Relaxed crystal structures

Bi2Te2Se (R-3m), relaxed in optB88-vdW:
{"group": "R-3m", "cell": {"a": 4.353, "c": 30.79}, "sites": [["Bi", "6c", 0, 0, 0.3939], ["Te", "6c", 0, 0, 0.2151], ["Se", "3a", 0, 0, 0]]}
